Relaxed structures: AgTaO3/K0.5Na0.5SbO3 on GdScO3(001)

Each layer is strained to the substrate's lattice, and an alloy is one ordered cell. In a superlattice, the layers' middles were held while the interfaces relaxed.

A superlattice of the two layers (Ag11K7Na6O72Sb13Ta11), relaxed in r2SCAN:
120
Lattice="5.601 0 0 0 5.601 0 0 0.283 46.8505" pbc="T T T"
Ta 0.02 0.018 0.013
Sb 2.78 2.813 0.01
O 4.114 1.34 0.163
O 4.228 4.161 0.246
Ag 5.592 2.84 1.934
Ag 2.831 0.046 1.957
O 0.314 0.064 1.962
O 2.453 2.752 1.955
O 4.339 1.574 3.701
O 4.075 4.381 3.668
Ta 0.094 0.052 3.929
Ta 2.894 2.863 3.892
O 1.275 4.113 4.118
O 1.535 1.323 4.166
Ag 2.819 0.078 5.873
O 5.261 0.065 5.866
Ag 0.022 2.87 5.859
O 3.132 2.887 5.858
O 1.288 1.614 7.58
O 1.512 4.414 7.58
Ta 0 0.103 7.817
Ta 2.8 2.903 7.817
O 4.089 1.393 8.053
O 4.313 4.193 8.053
O 0.34 0.129 9.771
Ag 2.806 0.129 9.771
O 2.461 2.929 9.771
Ag 5.596 2.929 9.771
O 4.313 1.665 11.489
O 4.089 4.466 11.489
Ta 0 0.154 11.725
Ta 2.8 2.955 11.725
O 1.512 1.444 11.962
O 1.288 4.245 11.962
Ag 2.795 0.18 13.679
O 5.261 0.18 13.679
Ag 0.005 2.981 13.679
O 3.14 2.981 13.679
O 1.248 1.754 15.385
O 1.549 4.557 15.43
Ta 5.597 0.119 15.63
Ta 2.782 2.912 15.625
O 4.047 1.458 15.836
O 4.349 4.262 15.872
Ag 2.809 0.189 17.584
O 0.284 0.329 17.578
O 2.501 3.009 17.577
Ag 5.577 2.994 17.61
O 4.216 4.427 19.31
O 4.108 1.588 19.407
Ta 0.01 0.286 19.532
Ta 2.79 3.088 19.525
O 1.427 4.505 19.627
O 1.307 1.736 19.754
K 2.784 0.299 21.482
Ag 5.586 3.095 21.516
O 3.048 3.153 21.505
O 5.428 5.714 21.507
O 1.235 1.833 23.185
O 1.534 4.605 23.422
Sb 5.593 0.264 23.464
O 4.064 1.536 23.518
Sb 2.808 3.071 23.463
O 4.359 4.311 23.76
K 2.817 0.237 25.419
O 0.181 0.53 25.409
O 2.494 2.931 25.409
Na 0.037 3.002 25.419
O 4.351 4.32 27.067
O 4.091 1.568 27.334
Sb 5.598 0.272 27.356
Sb 2.795 3.075 27.356
O 1.504 4.581 27.382
O 1.244 1.826 27.644
K 2.773 0.309 29.302
Na 5.551 3.134 29.299
O 3.086 3.236 29.301
O 5.428 5.606 29.303
O 1.243 1.84 30.959
Sb 0 0.283 31.248
O 4.088 1.57 31.248
Sb 2.8 3.083 31.248
O 1.513 4.597 31.247
O 4.358 4.327 31.536
K 2.83 0.254 33.198
O 0.163 0.561 33.198
O 2.522 2.921 33.198
Na 0.052 3.032 33.198
O 4.358 4.327 34.86
Sb 0 0.283 35.148
O 4.088 1.57 35.148
Sb 2.8 3.083 35.148
O 1.513 4.597 35.149
O 1.243 1.84 35.437
K 2.771 0.312 37.099
Na 5.549 3.135 37.099
O 3.079 3.246 37.099
O 5.438 5.606 37.099
O 1.238 1.839 38.765
Sb 0 0.277 39.049
O 1.516 4.599 39.022
O 4.085 1.567 39.08
Sb 2.795 3.083 39.052
O 4.358 4.322 39.339
O 0.195 0.518 41
Na 0.028 3.011 41.005
O 2.49 2.964 41.004
K 2.821 5.844 41.007
O 4.356 4.338 42.686
Sb 0.003 0.292 42.948
O 4.102 1.588 42.866
Sb 2.81 3.083 42.955
O 1.502 4.582 43.054
O 1.266 1.833 43.228
K 2.806 0.32 44.917
O 3.143 3.166 44.909
Na 5.596 3.162 44.856
O 5.414 5.778 44.897
O 1.3 1.777 46.596
O 1.413 4.519 46.699
